Relaxed structures: I-43d Sc4C3(100) on I222 Ag2BaSnSe4(001)

1 cell of Sc4C3(100) on 1 of Ag2BaSnSe4(001), with [001] along [100]; the film is strained by +4.0% and −0.8% in the plane and −0.3% along its normal. The learned potential PET-MAD placed the film on the substrate, for up to three pairs of terminations. DFT then relaxed up to 6 Å on each side of the interface, with the rest of the substrate held and the rest of the film rigid, and the same atoms of each slab alone.

The interface (12 Ag, 6 Ba, 39 C, 52 Sc, 24 Se and 6 Sn atoms), relaxed in r2SCAN+rVV10:
139
Lattice="7.139 0 0 0 7.4785 0 0 0 64" pbc="T T F"
Se 5.136 1.505 7.732
Se 1.985 5.999 7.73
Ag 7.13 0.016 7.882
Sn 3.562 0.009 9.056
Ba 7.136 3.743 9.343
Se 2.142 1.494 10.61
Se 4.992 6.001 10.599
Ag 0.001 0.003 10.806
Ag 3.571 3.747 11.845
Se 5.676 2.244 11.94
Se 1.458 5.241 11.938
Ba 3.57 0 13.372
Sn 0 3.739 13.372
Se 1.465 2.261 14.825
Se 5.674 5.218 14.825
Ag 3.57 3.739 14.864
Ag 0 0 16.055
Se 5.034 1.479 16.094
Se 2.105 6 16.094
Sn 3.57 0 17.547
Ba 0 3.739 17.547
Ag 0 0 19.039
Se 2.105 1.479 19
Se 5.034 6 19
Ag 3.57 3.739 20.23
Se 5.674 2.261 20.269
Se 1.465 5.218 20.269
Ba 3.57 0 21.721
Sn 0 3.739 21.721
Se 1.465 2.261 23.174
Ag 3.57 3.739 23.213
Se 5.674 5.218 23.174
Ag 0 0 24.404
Se 5.034 1.479 24.443
Se 2.105 6 24.443
Sn 3.57 0 25.896
Ba 0 3.739 25.896
Se 2.023 1.461 27.309
Se 5.035 5.927 27.327
Ag 6.962 0.142 27.402
Se 5.873 2.429 28.686
Ag 3.745 3.746 29.108
Ba 3.667 0.173 29.8
Se 1.817 4.981 30.127
Sn 7.001 3.382 30.911
Se 1.419 1.443 31.689
Se 4.439 6.826 32.649
Ag 2.539 4.573 32.676
Sc 6.901 0.161 33.353
Sc 5.431 4.04 33.382
C 6.063 2.026 34.232
Sc 3.966 1.568 34.468
Sc 1.103 2.448 34.573
C 3.228 3.834 34.678
C 1.427 0.21 34.943
C 6.16 5.327 34.851
Sc 4.042 5.98 35.204
Sc 1.164 5.504 35.357
C 6.121 5.772 36.236
Sc 5.85 3.493 36.305
Sc 6.442 0.559 36.358
C 4.292 1.227 36.642
C 0.791 2.927 36.726
Sc 2.192 0.516 37.009
Sc 2.913 3.504 36.979
C 2.559 5.745 37.343
Sc 4.675 6.037 38.114
Sc 0.435 5.449 38.151
C 0.005 0.184 38.505
C 5.086 3.864 38.516
Sc 4.666 1.676 38.843
Sc 0.433 2.374 38.841
C 2.55 2.024 39.499
Sc 2.904 4.241 39.948
Sc 2.193 7.284 39.947
C 0.766 4.845 40.278
C 4.334 6.684 40.278
Sc 5.768 4.243 40.611
Sc 6.471 7.283 40.611
C 6.119 2.025 41.062
Sc 4 1.682 41.714
Sc 1.097 2.364 41.714
C 1.555 0.152 42.073
C 3.544 3.894 42.074
Sc 1.097 5.415 42.429
Sc 4.003 6.113 42.427
C 6.12 5.763 43.086
Sc 6.473 0.502 43.534
Sc 5.762 3.544 43.533
C 4.335 1.106 43.864
C 0.765 2.945 43.864
Sc 2.199 0.504 44.197
Sc 2.901 3.544 44.197
C 2.549 5.764 44.648
Sc 0.43 5.422 45.3
Sc 4.667 6.103 45.3
C 7.113 0.155 45.66
C 5.125 3.891 45.659
Sc 4.666 1.676 46.015
Sc 0.433 2.374 46.013
C 2.55 2.024 46.672
Sc 2.904 4.241 47.12
Sc 2.193 7.284 47.119
C 0.766 4.845 47.45
C 4.334 6.684 47.45
Sc 5.768 4.243 47.783
Sc 6.471 7.283 47.783
C 6.119 2.025 48.234
Sc 4 1.682 48.886
Sc 1.097 2.364 48.886
C 1.555 0.152 49.245
C 3.544 3.894 49.246
Sc 1.097 5.415 49.601
Sc 4.003 6.113 49.599
C 6.12 5.763 50.258
Sc 6.473 0.502 50.706
Sc 5.762 3.544 50.705
C 0.764 3.042 50.977
C 4.395 1.222 51.066
Sc 2.259 0.523 51.337
Sc 2.898 3.518 51.42
C 2.672 5.796 51.933
Sc 4.824 6.196 52.402
Sc 0.543 5.254 52.532
C 0.045 7.477 52.749
C 5.329 3.977 52.941
Sc 0.306 2.215 53.05
Sc 4.543 1.782 53.328
C 2.419 1.998 53.44
Sc 2.193 7.405 54.124
Sc 3.304 4.758 54.358
C 4.348 6.988 54.625
C 0.961 4.927 54.769
Sc 6.574 7.019 54.789
Sc 5.985 3.889 55.146
C 6.738 1.746 55.343
Sc 1.712 2.823 55.523
C 3.928 3.128 55.753
Sc 4.778 1.288 56.271

The strained slab of I-43d Sc4C3(100) alone (39 C and 52 Sc atoms), relaxed in r2SCAN+rVV10:
91
Lattice="7.139 0 0 0 7.4785 0 0 0 36" pbc="T T F"
Sc 5.3 3.748 6.553
Sc 6.67 7.279 6.852
C 6.084 1.871 7.381
Sc 1.09 2.384 7.732
Sc 3.943 1.378 7.813
C 6.328 5.124 7.795
C 3.432 3.714 7.948
C 1.635 0.186 7.989
Sc 4.206 5.894 8.354
Sc 1.356 5.463 8.457
C 6.335 5.833 9.111
Sc 5.888 3.508 9.416
Sc 6.465 0.579 9.597
C 4.313 1.004 9.945
C 0.806 2.778 9.87
Sc 2.176 0.468 10.189
Sc 2.943 3.469 10.174
C 2.546 5.695 10.548
Sc 0.426 5.428 11.292
Sc 4.646 6.083 11.278
C 5.166 3.886 11.624
C 0.023 0.137 11.69
Sc 4.673 1.669 12.014
Sc 0.44 2.367 12.012
C 2.557 2.017 12.671
Sc 2.91 4.234 13.119
Sc 2.2 7.277 13.118
C 0.773 4.838 13.449
C 4.341 6.677 13.449
Sc 5.775 4.236 13.782
Sc 6.477 7.276 13.782
C 6.125 2.018 14.233
Sc 4.006 1.676 14.885
Sc 1.104 2.357 14.885
C 1.562 0.145 15.244
C 3.55 3.887 15.245
Sc 1.103 5.408 15.6
Sc 4.009 6.106 15.598
C 6.126 5.756 16.257
Sc 6.48 0.495 16.706
Sc 5.769 3.538 16.704
C 4.342 1.099 17.035
C 0.772 2.938 17.035
Sc 2.205 0.497 17.368
Sc 2.908 3.537 17.368
C 2.556 5.757 17.819
Sc 0.437 5.415 18.471
Sc 4.674 6.096 18.471
C 7.12 0.148 18.831
C 5.131 3.884 18.83
Sc 4.673 1.669 19.186
Sc 0.44 2.367 19.184
C 2.557 2.017 19.843
Sc 2.91 4.234 20.292
Sc 2.2 7.277 20.29
C 0.773 4.838 20.621
C 4.341 6.677 20.621
Sc 5.775 4.236 20.954
Sc 6.477 7.276 20.954
C 6.125 2.018 21.405
Sc 4.006 1.676 22.057
Sc 1.104 2.357 22.057
C 1.562 0.145 22.416
C 3.55 3.887 22.417
Sc 1.103 5.408 22.772
Sc 4.009 6.106 22.77
C 6.126 5.756 23.429
Sc 6.48 0.495 23.878
Sc 5.769 3.538 23.876
C 0.771 3.035 24.149
C 4.402 1.215 24.238
Sc 2.265 0.516 24.509
Sc 2.905 3.511 24.592
C 2.678 5.789 25.104
Sc 4.831 6.189 25.573
Sc 0.55 5.247 25.703
C 0.052 7.47 25.921
C 5.336 3.97 26.112
Sc 0.313 2.208 26.221
Sc 4.549 1.775 26.499
C 2.426 1.991 26.611
Sc 2.199 7.398 27.295
Sc 3.311 4.752 27.529
C 4.354 6.981 27.796
C 0.967 4.92 27.94
Sc 6.581 7.012 27.96
Sc 5.992 3.882 28.317
C 6.745 1.739 28.514
Sc 1.719 2.816 28.694
C 3.935 3.122 28.924
Sc 4.785 1.281 29.442
